Relaxed surfaces of InAsO4 (Cmcm)

Miller indices refer to the conventional cell with roughly a = 5.5 Å, b = 8.3 Å, c = 6.8 Å. A slab's termination, or an adsorbate's site, needn't be the most stable one. Unless it was free, the lattice is the bulk crystal's, which may come from another functional.

A (112) slab (8 As, 8 In and 32 O atoms), relaxed in r2SCAN+rVV10:
48
Lattice="4.912 0 0 -1.4379 11.4519 0 0 0 26.2233" pbc="T T F"
O 3.669 9.019 7.806
O 1.555 10.955 8.047
O 3.274 2.854 8.332
O 4.194 5.474 8.346
As 3.008 10.354 8.66
O 0.387 0.347 8.868
In 2.229 1.213 8.99
In 3.546 7.322 9.03
As 4.093 4.025 9.242
O 0.714 3.374 9.618
O 1.608 6.886 9.703
O 2.648 9.562 10.106
O 3.341 4.471 10.681
O -0.584 7.574 11.004
O 2.491 1.558 11.103
As 1.045 7.11 11.268
O 0.192 10.505 11.429
In 1.673 3.585 11.534
In 3.435 9.367 12.02
O 1.074 5.643 12.144
As 2.395 0.27 12.264
O 1.68 8.208 12.346
O 0.034 2.81 12.573
O 2.542 11.256 12.691
O 2.669 3.883 13.532
O 1.703 0.876 13.65
O 3.531 6.93 13.877
As 4.254 3.417 13.959
O -0.774 9.496 14.079
In 1.776 5.772 14.203
In 0.064 0.102 14.689
O 0.108 4.633 14.794
As -0.746 8.029 14.955
O 4.158 2.129 15.121
O 0.883 7.565 15.219
O 1.87 10.667 15.542
O 2.563 5.577 16.118
O 3.603 8.253 16.521
O 1.023 0.313 16.605
As 1.119 11.114 16.981
In 4.42 2.474 17.233
In 1.666 7.817 17.194
O 1.35 3.34 17.355
As 2.203 4.785 17.563
O 3.375 0.833 17.891
O 1.017 9.665 17.877
O 3.656 4.184 18.177
O 1.543 6.12 18.418

A (111) slab (12 As, 12 In and 48 O atoms), relaxed in r2SCAN+rVV10:
72
Lattice="8.4161 0 0 -2.0277 9.6125 0 0 0 25.7789" pbc="T T F"
O 4.055 8.438 7.068
O 5.676 3.153 7.255
O -0.255 1.533 7.968
O 3.064 4 8.011
In 5.755 9.146 8.031
O 6.386 7.091 8.201
O 1.59 8.917 8.215
As 4.64 3.502 8.439
As 3.113 8.302 8.464
O -0.112 4.155 8.874
O 3.203 6.731 9.117
In 1.746 5.074 9.155
O 4.355 1.974 9.34
As -0.025 2.545 9.294
In 2.69 0.716 9.465
As -1.006 7.282 9.521
O -0.991 9.03 9.453
O 4.127 9.235 9.541
O 0.55 6.752 9.61
O 5.291 4.485 9.67
O 1.544 2.367 9.905
O 7.452 2.147 10.691
In 4.546 5.964 10.825
In 5.545 1.184 10.899
O 6.545 6.917 10.949
O 2.653 4.865 11.092
O 3.687 0.016 11.249
O 3.794 7.586 11.896
O 1.181 0.341 12.098
O 4.731 2.705 12.091
O 0.151 5.087 12.103
As 1.729 4.717 12.521
As 0.666 9.514 12.645
O 6.619 0.449 12.666
In -0.069 1.857 12.779
O 5.498 5.235 12.758
O 1.72 3.083 13.021
In -1.13 6.461 13
O 0.598 7.869 13.113
As 4.524 8.417 13.134
As 5.488 3.601 13.258
O 7.067 3.231 13.676
O 2.487 5.613 13.688
O 6.037 7.977 13.681
O 3.424 0.732 13.883
O 3.53 8.302 14.53
O 4.565 3.452 14.687
O 0.672 1.401 14.83
In 1.673 7.134 14.88
In 2.671 2.354 14.954
O -0.235 6.171 15.088
O 5.674 5.951 15.874
O 1.927 3.833 16.109
O 6.667 1.566 16.169
O 1.063 8.696 16.238
As -0.192 1.036 16.258
In 4.528 7.602 16.314
O 6.181 8.9 16.326
O 2.863 6.344 16.439
As -1.173 5.773 16.485
In 5.471 3.244 16.624
O 4.015 1.587 16.661
O 7.33 4.163 16.905
As 4.104 0.016 17.315
As 2.578 4.816 17.34
O 0.832 1.227 17.578
O 3.6 9.014 17.564
In -0.565 8.785 17.747
O 4.154 4.318 17.768
O -0.943 6.785 17.811
O 1.542 5.165 18.524
O 1.135 9.493 18.711

A (130) slab (10 As, 10 In and 40 O atoms), relaxed in r2SCAN+rVV10:
60
Lattice="6.8339 0 0 0 9.3011 0 0 0 26.4725" pbc="T T F"
O 1.839 6.653 6.656
As 1.821 5.205 7.541
O 3.198 4.233 7.556
O 0.4 4.322 7.67
O 4.759 7.61 7.742
In 2.679 7.854 8.202
O 2.415 0.563 8.435
O 2.037 5.945 9.132
As 5.291 7.222 9.284
O 6.825 1.661 9.396
O 5.371 5.53 9.454
As 1.584 1.309 9.693
In 0.045 3.868 9.708
In 3.56 4.431 9.687
O 6.7 7.907 9.874
O 2.106 2.906 10.049
O 3.878 7.749 10.131
O 5.001 3.089 10.438
O 1.767 0.332 11.104
O 0.412 5.059 11.429
O 5.079 0.554 11.6
O 3.303 5.215 11.634
As 5.06 2.233 11.916
In 0.009 8.535 11.894
In 3.432 8.494 12.049
As 1.789 5.508 12.244
O 1.696 7.219 12.423
O 6.538 2.637 12.577
O 3.661 2.571 12.742
O 5.171 7.321 12.686
O 0.244 0.181 13.73
O 1.754 4.733 13.786
O 3.121 0.115 13.895
O 5.113 4.834 14.049
As 5.206 6.545 14.228
In 0.015 3.559 14.423
As 1.643 0.519 14.557
In 3.426 3.518 14.578
O 6.72 6.838 14.838
O 1.662 2.198 14.873
O 3.829 6.994 15.044
O 5.184 2.42 15.369
O 1.584 8.964 16.035
O 0.461 4.305 16.341
O 5.523 9.147 16.424
O 3.283 4.147 16.599
As 5.001 1.443 16.779
In 0.143 7.622 16.785
In 3.462 8.185 16.765
O 1.954 6.524 17.018
O 3.408 1.091 17.077
As 1.874 4.831 17.188
O 5.454 6.109 17.341
O 5.832 2.189 18.037
In 6.096 4.199 18.27
O 1.342 4.443 18.73
O 3.817 7.731 18.802
As 5.238 6.849 18.932
O 6.615 7.82 18.916
O 5.256 5.4 19.817

A (112) slab (12 As, 12 In and 48 O atoms), relaxed in r2SCAN+rVV10 with the first 24 atoms held:
72
Lattice="4.912 0 0 -1.4379 11.4519 0 0 0 31.707" pbc="T T F"
O 1.706 0.79 13.57
O 2.655 3.86 13.741
O -0.776 9.444 13.846
O 3.443 6.828 13.989
As 4.266 3.385 14.094
In 0 0 14.483
In 1.737 5.726 14.483
As -0.792 8.067 14.871
O 0.031 4.624 14.977
O 4.25 2.008 15.119
O 0.819 7.592 15.224
O 1.768 10.662 15.396
O 3.443 8.555 16.311
O 0.918 0.173 16.483
O 2.399 5.757 16.588
O 1.706 3.141 16.73
As 1.091 11.15 16.836
In 0 2.039 17.224
In 1.737 7.765 17.224
As 2.383 4.38 17.613
O 3.206 0.937 17.718
O 1.075 9.773 17.861
O 3.994 3.905 17.966
O 0.031 6.975 18.137
O 3.663 9.017 7.661
O 1.547 10.999 7.984
O 3.289 2.899 8.368
O 4.188 5.507 8.408
As 3.017 10.361 8.512
O 0.395 0.344 8.78
In 2.214 1.261 8.96
In 3.52 7.375 9.026
As 4.091 4.062 9.31
O 0.711 3.41 9.694
O 1.657 6.784 9.79
O 2.682 9.475 9.929
O 3.351 4.481 10.764
O -0.55 7.544 11.007
O 2.476 1.62 11.069
O 0.198 10.549 11.241
As 1.077 7.081 11.337
In 1.674 3.651 11.632
In 3.46 9.369 11.836
As 2.384 0.275 12.143
O 1.095 5.677 12.31
O 1.707 8.284 12.298
O 2.545 11.255 12.517
O 0.034 2.882 12.657
O 1.704 4.883 19.05
O 2.666 7.962 19.19
O 0.642 2.088 19.397
O 3.504 10.933 19.409
As -0.647 7.49 19.564
In 1.751 9.848 19.871
In 0.063 4.114 20.075
As 0.66 0.684 20.37
O 0.101 8.668 20.466
O -0.739 6.145 20.638
O 2.287 0.221 20.7
O 3.298 3.284 20.943
O 2.529 9.742 21.778
O 0.08 0.981 21.917
O 1.026 4.355 22.013
As 2.558 3.703 22.397
In 3.129 0.39 22.681
In -0.477 6.504 22.747
O 1.342 7.421 22.927
As 2.195 8.856 23.195
O 2.461 2.258 23.299
O 3.36 4.866 23.339
O 3.664 8.218 23.723
O 1.549 10.2 24.046
